Relaxed structures from a DFT study of SF6 adsorbed on fluorinated monoclinic HfO2(001), with 7.6 bridging F per nm²

They can include metastable forms and reference structures, such as a clean host or a free molecule. Learned potentials proposed many of the starting structures, and made any amorphous part.

A slab (F22Hf32O56S), relaxed in r2SCAN+rVV10 with the first 28 atoms held:
111
Lattice="10.179 0 0 0 10.3684 0 0 0 31" pbc="T T F"
F 4.031 1.17 5
F 9.121 1.17 5
F 4.032 6.354 5
F 9.121 6.354 5
O 4.256 3.743 5.235
O 9.346 3.743 5.235
O 4.256 8.927 5.235
O 9.346 8.927 5.235
F 1.398 0.967 5.609
F 6.487 0.967 5.609
F 1.398 6.151 5.609
F 6.488 6.151 5.609
Hf 3.034 4.912 6.149
Hf 8.123 4.912 6.149
Hf 3.034 10.096 6.149
Hf 8.123 10.096 6.149
Hf 0.001 2.387 6.374
Hf 5.09 2.387 6.374
Hf 0.001 7.572 6.374
Hf 5.09 7.572 6.374
O 1.676 3.53 6.748
O 6.765 3.53 6.748
O 1.676 8.714 6.748
O 6.765 8.714 6.748
O 3.606 1.24 7.465
O 8.695 1.24 7.466
O 3.606 6.424 7.466
O 8.695 6.424 7.465
O 4.037 3.889 7.77
O 9.127 3.889 7.77
O 4.036 9.074 7.772
O 9.128 9.073 7.77
O 0.854 1.597 8.264
O 5.94 1.599 8.266
O 0.852 6.782 8.263
O 5.942 6.783 8.264
Hf 2.461 2.774 8.665
Hf 7.55 2.773 8.664
Hf 2.459 7.959 8.667
Hf 7.551 7.958 8.665
Hf 4.707 0.226 9.115
Hf 9.8 0.225 9.115
Hf 4.708 5.41 9.113
Hf 9.796 5.411 9.113
O 1.27 4.218 9.45
O 6.36 4.217 9.45
O 6.363 9.406 9.445
O 1.272 9.401 9.457
O 3.139 1.325 10.058
O 8.23 1.325 10.056
O 3.139 6.51 10.055
O 8.228 6.509 10.055
O 3.617 3.843 10.345
O 8.705 3.846 10.345
O 8.71 9.029 10.344
O 3.618 9.032 10.351
O 5.481 0.945 10.961
O 0.397 0.951 10.957
O 0.397 6.138 10.951
O 5.481 6.13 10.955
Hf 2.053 4.946 11.285
Hf 7.14 4.943 11.287
Hf 2.058 10.133 11.298
Hf 7.143 10.127 11.285
Hf 4.293 2.399 11.74
Hf 9.38 2.4 11.735
Hf 4.296 7.587 11.737
Hf 9.389 7.587 11.736
O 0.818 3.567 12.122
O 5.918 3.553 12.123
O 0.83 8.747 12.131
O 5.929 8.728 12.106
O 2.715 1.29 12.648
O 7.793 1.283 12.642
O 2.708 6.475 12.64
O 7.808 6.466 12.638
O 3.158 3.941 12.921
O 8.25 3.934 12.93
O 3.167 9.132 12.944
O 8.256 9.119 12.925
O 5.051 1.677 13.685
O 10.142 1.668 13.656
O 5.066 6.842 13.653
O 10.156 6.847 13.666
Hf 1.657 2.782 14.01
Hf 6.755 2.776 14.022
Hf 1.67 7.965 14.023
Hf 6.762 7.951 14.006
Hf 3.708 0.28 14.302
Hf 8.802 0.268 14.26
Hf 3.713 5.456 14.254
Hf 8.806 5.451 14.262
F 5.394 4.262 14.735
F 5.378 9.379 14.709
F 0.29 4.232 14.773
F 0.282 9.412 14.768
O 2.42 1.419 15.177
O 7.58 1.43 15.186
O 2.487 6.612 15.185
O 7.58 6.611 15.183
F 2.759 3.98 15.392
F 7.829 3.99 15.401
F 2.732 9.171 15.415
F 7.817 9.178 15.392
F 4.741 0.537 16.683
F 5.218 2.71 16.924
S 4.92 1.54 17.937
F 3.396 1.877 17.872
F 6.44 1.18 17.968
F 4.616 0.344 18.903
F 5.106 2.514 19.148

A slab (F22Hf32O56S), relaxed in r2SCAN+rVV10 with the first 28 atoms held:
111
Lattice="10.179 0 0 0 10.3684 0 0 0 31" pbc="T T F"
F 4.031 1.17 5
F 9.121 1.17 5
F 4.032 6.354 5
F 9.121 6.354 5
O 4.256 3.743 5.235
O 9.346 3.743 5.235
O 4.256 8.927 5.235
O 9.346 8.927 5.235
F 1.398 0.967 5.609
F 6.487 0.967 5.609
F 1.398 6.151 5.609
F 6.488 6.151 5.609
Hf 3.034 4.912 6.149
Hf 8.123 4.912 6.149
Hf 3.034 10.096 6.149
Hf 8.123 10.096 6.149
Hf 0.001 2.387 6.374
Hf 5.09 2.387 6.374
Hf 0.001 7.572 6.374
Hf 5.09 7.572 6.374
O 1.676 3.53 6.748
O 6.765 3.53 6.748
O 1.676 8.714 6.748
O 6.765 8.714 6.748
O 3.606 1.24 7.465
O 8.695 1.24 7.466
O 3.606 6.424 7.466
O 8.695 6.424 7.465
O 4.037 3.889 7.77
O 9.126 3.889 7.77
O 4.038 9.073 7.77
O 9.126 9.074 7.772
O 0.851 1.599 8.266
O 5.943 1.597 8.264
O 0.852 6.783 8.265
O 5.942 6.782 8.263
Hf 2.46 2.774 8.664
Hf 7.55 2.774 8.665
Hf 2.461 7.958 8.665
Hf 7.548 7.959 8.667
Hf 4.711 0.225 9.115
Hf 9.796 0.226 9.115
Hf 4.707 5.411 9.113
Hf 9.797 5.41 9.112
O 1.27 4.217 9.45
O 1.273 9.406 9.446
O 6.359 4.217 9.45
O 6.361 9.401 9.457
O 3.141 1.325 10.056
O 8.228 1.325 10.058
O 3.139 6.509 10.055
O 8.229 6.51 10.055
O 3.616 3.847 10.345
O 8.707 3.844 10.345
O 3.62 9.029 10.344
O 8.707 9.032 10.351
O 0.392 0.945 10.961
O 5.486 0.951 10.957
O 0.391 6.13 10.955
O 5.487 6.139 10.951
Hf 2.05 4.942 11.288
Hf 7.142 4.946 11.285
Hf 2.053 10.127 11.285
Hf 7.147 10.133 11.298
Hf 4.29 2.4 11.735
Hf 9.383 2.399 11.74
Hf 4.3 7.587 11.736
Hf 9.385 7.586 11.736
O 0.828 3.552 12.123
O 5.907 3.567 12.123
O 0.839 8.728 12.107
O 5.919 8.747 12.132
O 2.704 1.283 12.642
O 7.804 1.29 12.648
O 2.718 6.465 12.638
O 7.798 6.475 12.64
O 3.16 3.934 12.93
O 8.246 3.941 12.922
O 3.166 9.119 12.925
O 8.256 9.132 12.945
O 5.053 1.668 13.656
O 10.141 1.675 13.685
O 5.067 6.846 13.666
O 10.156 6.841 13.654
Hf 1.666 2.776 14.022
Hf 6.746 2.782 14.011
Hf 1.672 7.951 14.007
Hf 6.759 7.964 14.023
Hf 3.713 0.267 14.26
Hf 8.798 0.28 14.302
Hf 3.717 5.451 14.262
Hf 8.803 5.455 14.255
F 0.303 4.26 14.736
F 0.287 9.378 14.71
F 5.379 4.23 14.775
F 5.371 9.411 14.769
O 2.491 1.43 15.186
O 7.511 1.419 15.178
O 2.492 6.611 15.184
O 7.577 6.612 15.185
F 2.738 3.99 15.401
F 7.848 3.98 15.393
F 2.726 9.178 15.392
F 7.821 9.171 15.416
F 9.829 0.54 16.684
F 0.157 2.706 16.922
S 10.02 1.542 17.936
F 8.502 1.9 17.868
F 1.356 1.161 17.97
F 9.698 0.352 18.903
F 0.039 2.515 19.146

A slab (F22Hf32O56S), relaxed in r2SCAN+rVV10 with the first 28 atoms held:
111
Lattice="10.179 0 0 0 10.3684 0 0 0 31" pbc="T T F"
F 4.031 1.17 5
F 9.121 1.17 5
F 4.032 6.354 5
F 9.121 6.354 5
O 4.256 3.743 5.235
O 9.346 3.743 5.235
O 4.256 8.927 5.235
O 9.346 8.927 5.235
F 1.398 0.967 5.609
F 6.487 0.967 5.609
F 1.398 6.151 5.609
F 6.488 6.151 5.609
Hf 3.034 4.912 6.149
Hf 8.123 4.912 6.149
Hf 3.034 10.096 6.149
Hf 8.123 10.096 6.149
Hf 0.001 2.387 6.374
Hf 5.09 2.387 6.374
Hf 0.001 7.572 6.374
Hf 5.09 7.572 6.374
O 1.676 3.53 6.748
O 6.765 3.53 6.748
O 1.676 8.714 6.748
O 6.765 8.714 6.748
O 3.606 1.24 7.465
O 8.695 1.24 7.466
O 3.606 6.424 7.466
O 8.695 6.424 7.465
O 4.038 3.889 7.771
O 9.125 3.889 7.773
O 4.037 9.073 7.77
O 9.127 9.073 7.77
O 0.854 1.595 8.261
O 5.942 1.597 8.263
O 0.853 6.78 8.262
O 5.943 6.781 8.263
Hf 2.46 2.773 8.665
Hf 7.548 2.775 8.667
Hf 2.459 7.957 8.665
Hf 7.55 7.958 8.666
Hf 4.707 0.227 9.113
Hf 9.796 0.227 9.113
Hf 4.711 5.409 9.115
Hf 9.797 5.411 9.113
O 1.269 4.215 9.451
O 6.361 4.216 9.458
O 1.266 9.398 9.454
O 6.358 9.401 9.451
O 3.14 1.325 10.055
O 8.229 1.326 10.056
O 3.142 6.509 10.055
O 8.229 6.509 10.056
O 3.619 3.846 10.347
O 3.614 9.032 10.345
O 8.706 9.03 10.345
O 8.707 3.848 10.354
O 0.396 0.955 10.951
O 5.488 0.956 10.952
O 0.399 6.138 10.95
O 5.487 6.136 10.955
Hf 2.051 4.941 11.287
Hf 7.147 4.948 11.299
Hf 2.049 10.128 11.288
Hf 7.142 10.13 11.287
Hf 4.3 2.403 11.737
Hf 9.385 2.402 11.74
Hf 4.29 7.583 11.732
Hf 9.384 7.581 11.737
O 0.828 3.557 12.125
O 5.919 3.563 12.134
O 0.819 8.753 12.134
O 5.906 8.753 12.122
O 2.717 1.282 12.639
O 7.801 1.289 12.642
O 2.704 6.466 12.639
O 7.804 6.475 12.645
O 3.163 3.932 12.927
O 8.257 3.947 12.948
O 3.158 9.116 12.93
O 8.245 9.123 12.924
O 5.054 6.849 13.649
O 10.163 1.643 13.657
O 5.069 1.66 13.666
O 10.15 6.843 13.655
Hf 1.668 2.771 14.016
Hf 6.762 2.778 14.025
Hf 1.664 7.958 14.02
Hf 6.743 7.964 14.009
Hf 3.715 0.268 14.261
Hf 8.805 0.262 14.261
Hf 3.718 5.451 14.257
Hf 8.799 5.466 14.301
F 0.274 4.183 14.755
F 5.371 4.224 14.769
F 0.275 9.394 14.779
F 5.368 9.408 14.772
O 2.494 1.432 15.186
O 7.582 1.424 15.186
O 2.504 6.621 15.185
O 7.498 6.593 15.173
F 2.729 3.998 15.394
F 7.82 3.986 15.416
F 2.725 9.183 15.398
F 7.829 9.162 15.394
F 10.007 6.338 16.378
F 1.204 5.066 17.602
F 9.194 4.803 17.789
S 0.007 6.006 17.956
F 0.988 7.222 18.06
F 8.978 6.956 18.259
F 0.177 5.696 19.48

A slab (F22Hf32O56S), relaxed in r2SCAN+rVV10 with the first 28 atoms held:
111
Lattice="10.179 0 0 0 10.3684 0 0 0 31" pbc="T T F"
F 4.031 1.17 5
F 9.121 1.17 5
F 4.032 6.354 5
F 9.121 6.354 5
O 4.256 3.743 5.235
O 9.346 3.743 5.235
O 4.256 8.927 5.235
O 9.346 8.927 5.235
F 1.398 0.967 5.609
F 6.487 0.967 5.609
F 1.398 6.151 5.609
F 6.488 6.151 5.609
Hf 3.034 4.912 6.149
Hf 8.123 4.912 6.149
Hf 3.034 10.096 6.149
Hf 8.123 10.096 6.149
Hf 0.001 2.387 6.374
Hf 5.09 2.387 6.374
Hf 0.001 7.572 6.374
Hf 5.09 7.572 6.374
O 1.676 3.53 6.748
O 6.765 3.53 6.748
O 1.676 8.714 6.748
O 6.765 8.714 6.748
O 3.606 1.24 7.465
O 8.695 1.24 7.466
O 3.606 6.424 7.466
O 8.695 6.424 7.465
O 4.037 3.889 7.77
O 9.126 3.889 7.771
O 4.036 9.073 7.773
O 9.127 9.073 7.771
O 0.854 1.596 8.263
O 5.943 1.595 8.262
O 0.853 6.782 8.263
O 5.944 6.78 8.262
Hf 2.46 2.775 8.666
Hf 7.549 2.774 8.664
Hf 2.458 7.959 8.668
Hf 7.55 7.957 8.665
Hf 4.707 0.227 9.113
Hf 9.8 0.225 9.115
Hf 4.707 5.411 9.113
Hf 9.796 5.411 9.113
O 1.268 4.217 9.451
O 6.356 4.214 9.454
O 1.271 9.4 9.458
O 6.359 9.399 9.451
O 3.14 1.325 10.056
O 8.231 1.325 10.055
O 3.139 6.511 10.056
O 8.229 6.51 10.055
O 3.616 3.847 10.345
O 8.703 3.849 10.345
O 8.709 9.03 10.347
O 3.618 9.032 10.354
O 5.489 0.954 10.95
O 0.398 0.952 10.955
O 0.398 6.14 10.951
O 5.486 6.14 10.951
Hf 2.053 4.947 11.287
Hf 7.138 4.945 11.289
Hf 2.057 10.133 11.299
Hf 7.14 10.126 11.287
Hf 4.295 2.398 11.737
Hf 9.379 2.4 11.732
Hf 4.295 7.586 11.74
Hf 9.389 7.587 11.738
O 0.816 3.569 12.122
O 5.908 3.57 12.134
O 0.83 8.748 12.134
O 5.917 8.742 12.126
O 2.715 1.291 12.645
O 7.794 1.282 12.639
O 2.712 6.474 12.642
O 7.807 6.467 12.639
O 3.156 3.94 12.924
O 8.247 3.932 12.93
O 3.167 9.132 12.948
O 8.253 9.117 12.928
O 10.144 1.665 13.648
O 5.061 1.659 13.654
O 5.074 6.828 13.658
O 10.159 6.845 13.666
Hf 1.653 2.781 14.009
Hf 6.754 2.775 14.02
Hf 1.672 7.963 14.025
Hf 6.757 7.957 14.016
Hf 3.709 0.282 14.301
Hf 8.807 0.267 14.257
Hf 3.716 5.447 14.261
Hf 8.804 5.453 14.261
F 0.278 4.225 14.772
F 5.364 4.21 14.78
F 0.281 9.409 14.77
F 5.363 9.369 14.756
O 2.409 1.409 15.173
O 7.595 1.438 15.185
O 2.493 6.609 15.187
O 7.584 6.618 15.187
F 2.739 3.978 15.394
F 7.814 4 15.398
F 2.731 9.171 15.416
F 7.817 9.184 15.395
F 4.922 1.173 16.37
F 6.268 10.263 17.617
F 4.074 10.048 17.804
S 5.091 0.865 17.953
F 6.096 2.062 18.039
F 3.902 1.845 18.237
F 5.251 0.577 19.482
